Relaxed structures from a DFT study of SiCl adsorbed on Si-terminated Mo5Si3(110)

They can include metastable forms and reference structures, such as a clean host or a free molecule. Learned potentials proposed many of the starting structures, and made any amorphous part.

A slab (ClMo30Si25), relaxed in rev-vdW-DF2 with the first 21 atoms held:
56
Lattice="10.0396 0 0 -0.743 10.012 0 0 0 22.5" pbc="T T F"
Si 9.141 0.834 6
Si 7.344 2.503 6
Si 5.547 4.172 6
Si 3.75 5.84 6
Si 1.953 7.509 6
Si 0.156 9.178 6
Mo 6.842 0.161 7.01
Mo 1.4 1.508 7.01
Mo 3.248 3.498 7.01
Mo 7.846 4.845 7.01
Mo -0.346 6.835 7.01
Mo 4.251 8.183 7.01
Si 4.121 0.834 7.129
Si 0.527 4.172 7.129
Si 6.973 7.509 7.129
Mo 8.93 2.409 8.058
Mo 5.758 2.597 8.058
Mo 5.335 5.746 8.058
Mo 2.164 5.935 8.058
Mo 1.741 9.083 8.058
Mo 8.61 9.272 8.058
Mo 4.999 0.019 9.425
Si 0.775 0.838 9.374
Si 7.46 0.84 9.38
Mo 3.235 1.658 9.428
Mo 1.405 3.356 9.426
Si 3.87 4.171 9.374
Si 7.241 4.175 9.397
Mo -0.362 4.997 9.44
Si 0.278 7.487 9.397
Si 3.62 7.516 9.38
Mo 6.083 8.335 9.417
Mo 7.85 6.694 9.483
Mo 8.928 2.422 10.738
Mo 5.749 2.602 10.714
Mo 5.354 5.764 10.716
Mo 2.151 5.936 10.738
Mo 1.736 9.093 10.714
Mo 8.593 9.252 10.716
Mo 6.831 0.166 11.737
Mo 1.4 1.528 11.728
Mo 3.228 3.497 11.728
Mo 4.245 8.194 11.737
Si 4.118 0.838 11.83
Si 0.528 4.171 11.791
Si 6.917 7.56 11.844
Mo 7.765 4.799 11.882
Mo -0.306 6.92 11.882
Si 9.135 0.821 12.737
Si 3.763 5.848 12.737
Si 7.326 2.457 12.795
Si 5.482 4.157 12.768
Si 1.997 7.53 12.796
Si 0.166 9.244 12.768
Si 8.301 6.275 13.708
Cl 7.682 6.849 15.591

A slab (ClMo30Si25), relaxed in rev-vdW-DF2 with the first 21 atoms held:
56
Lattice="10.0396 0 0 -0.743 10.012 0 0 0 22.5" pbc="T T F"
Si 9.141 0.834 6
Si 7.344 2.503 6
Si 5.547 4.172 6
Si 3.75 5.84 6
Si 1.953 7.509 6
Si 0.156 9.178 6
Mo 6.842 0.161 7.01
Mo 1.4 1.508 7.01
Mo 3.248 3.498 7.01
Mo 7.846 4.845 7.01
Mo -0.346 6.835 7.01
Mo 4.251 8.183 7.01
Si 4.121 0.834 7.129
Si 0.527 4.172 7.129
Si 6.973 7.509 7.129
Mo 8.93 2.409 8.058
Mo 5.758 2.597 8.058
Mo 5.335 5.746 8.058
Mo 2.164 5.935 8.058
Mo 1.741 9.083 8.058
Mo 8.61 9.272 8.058
Mo 5.008 0.011 9.428
Si 0.783 0.83 9.379
Si 7.468 0.831 9.374
Mo 3.243 1.65 9.425
Mo 1.416 3.346 9.418
Si 3.879 4.164 9.379
Si 7.221 4.194 9.397
Mo 7.861 6.684 9.44
Si 0.257 7.507 9.397
Si 3.63 7.509 9.374
Mo 6.094 8.325 9.425
Mo -0.351 4.987 9.483
Mo 8.946 2.43 10.716
Mo 5.764 2.587 10.714
Mo 5.348 5.744 10.739
Mo 2.144 5.917 10.716
Mo 1.752 9.079 10.714
Mo 8.612 9.26 10.739
Mo 6.842 0.141 11.728
Mo 1.409 1.502 11.736
Mo 3.255 3.49 11.736
Mo 4.271 8.185 11.728
Si 4.123 0.833 11.831
Si 0.582 4.121 11.844
Si 6.969 7.512 11.789
Mo 7.804 4.762 11.881
Mo -0.266 6.883 11.881
Si 9.146 0.847 12.738
Si 3.737 5.834 12.738
Si 7.332 2.437 12.768
Si 5.502 4.15 12.796
Si 2.018 7.525 12.768
Si 0.174 9.224 12.796
Si 9.236 5.407 13.708
Cl -0.188 4.836 15.592

A slab (ClMo30Si25), relaxed in rev-vdW-DF2 with the first 21 atoms held:
56
Lattice="10.0396 0 0 -0.743 10.012 0 0 0 22.5" pbc="T T F"
Si 9.141 0.834 6
Si 7.344 2.503 6
Si 5.547 4.172 6
Si 3.75 5.84 6
Si 1.953 7.509 6
Si 0.156 9.178 6
Mo 6.842 0.161 7.01
Mo 1.4 1.508 7.01
Mo 3.248 3.498 7.01
Mo 7.846 4.845 7.01
Mo -0.346 6.835 7.01
Mo 4.251 8.183 7.01
Si 4.121 0.834 7.129
Si 0.527 4.172 7.129
Si 6.973 7.509 7.129
Mo 8.93 2.409 8.058
Mo 5.758 2.597 8.058
Mo 5.335 5.746 8.058
Mo 2.164 5.935 8.058
Mo 1.741 9.083 8.058
Mo 8.61 9.272 8.058
Mo 5.017 0.021 9.438
Si 0.783 0.843 9.382
Si 7.488 0.829 9.379
Mo 3.241 1.644 9.439
Mo 1.4 3.353 9.439
Si 3.853 4.149 9.364
Si 7.24 4.18 9.392
Mo -0.35 5.005 9.438
Mo 7.855 6.691 9.424
Si 0.273 7.529 9.379
Si 3.633 7.529 9.392
Mo 6.092 8.328 9.424
Mo 8.927 2.466 10.745
Mo 5.763 2.575 10.704
Mo 5.316 5.725 10.651
Mo 2.143 5.937 10.705
Mo 1.799 9.085 10.745
Mo 8.63 9.294 10.724
Mo 6.844 0.2 11.739
Mo 1.405 1.513 11.743
Mo 3.217 3.463 11.731
Mo -0.308 6.84 11.739
Mo 7.809 4.908 11.782
Si 7.052 7.595 11.751
Mo 4.317 8.149 11.782
Si 4.145 0.816 11.851
Si 0.507 4.194 11.851
Si 9.152 0.852 12.77
Si 7.355 2.514 12.795
Si 5.462 4.072 12.784
Si 3.659 5.747 12.786
Si 1.963 7.52 12.795
Si 0.173 9.19 12.77
Si 5.92 6.37 13.404
Cl 6.387 6.852 15.377

A slab (ClMo30Si25), relaxed in rev-vdW-DF2 with the first 21 atoms held:
56
Lattice="10.0396 0 0 -0.743 10.012 0 0 0 22.5" pbc="T T F"
Si 9.141 0.834 6
Si 7.344 2.503 6
Si 5.547 4.172 6
Si 3.75 5.84 6
Si 1.953 7.509 6
Si 0.156 9.178 6
Mo 6.842 0.161 7.01
Mo 1.4 1.508 7.01
Mo 3.248 3.498 7.01
Mo 7.846 4.845 7.01
Mo -0.346 6.835 7.01
Mo 4.251 8.183 7.01
Si 4.121 0.834 7.129
Si 0.527 4.172 7.129
Si 6.973 7.509 7.129
Mo 8.93 2.409 8.058
Mo 5.758 2.597 8.058
Mo 5.335 5.746 8.058
Mo 2.164 5.935 8.058
Mo 1.741 9.083 8.058
Mo 8.61 9.272 8.058
Mo 5.01 0.009 9.44
Si 0.779 0.835 9.374
Si 7.446 0.832 9.397
Mo 3.243 1.65 9.425
Mo 1.413 3.349 9.428
Si 3.874 4.168 9.374
Si 7.228 4.167 9.379
Mo -0.351 4.987 9.425
Mo 7.862 6.683 9.418
Si 0.285 7.501 9.379
Si 3.627 7.531 9.397
Mo 6.094 8.325 9.484
Mo 8.94 2.404 10.714
Mo 5.761 2.585 10.739
Mo 5.351 5.767 10.716
Mo 2.17 5.925 10.714
Mo 1.753 9.082 10.739
Mo 8.589 9.255 10.716
Mo 1.42 1.51 11.727
Mo 3.247 3.478 11.727
Mo 7.854 4.838 11.736
Mo -0.339 6.828 11.736
Si 4.119 0.837 11.789
Si 0.528 4.17 11.831
Si 7.028 7.458 11.845
Mo 6.923 0.208 11.881
Mo 4.21 8.098 11.881
Si 5.552 4.184 12.738
Si 0.143 9.172 12.738
Si 9.206 0.85 12.768
Si 7.362 2.55 12.797
Si 3.739 5.774 12.768
Si 1.908 7.488 12.797
Si 5.643 8.744 13.706
Cl 6.262 8.168 15.588
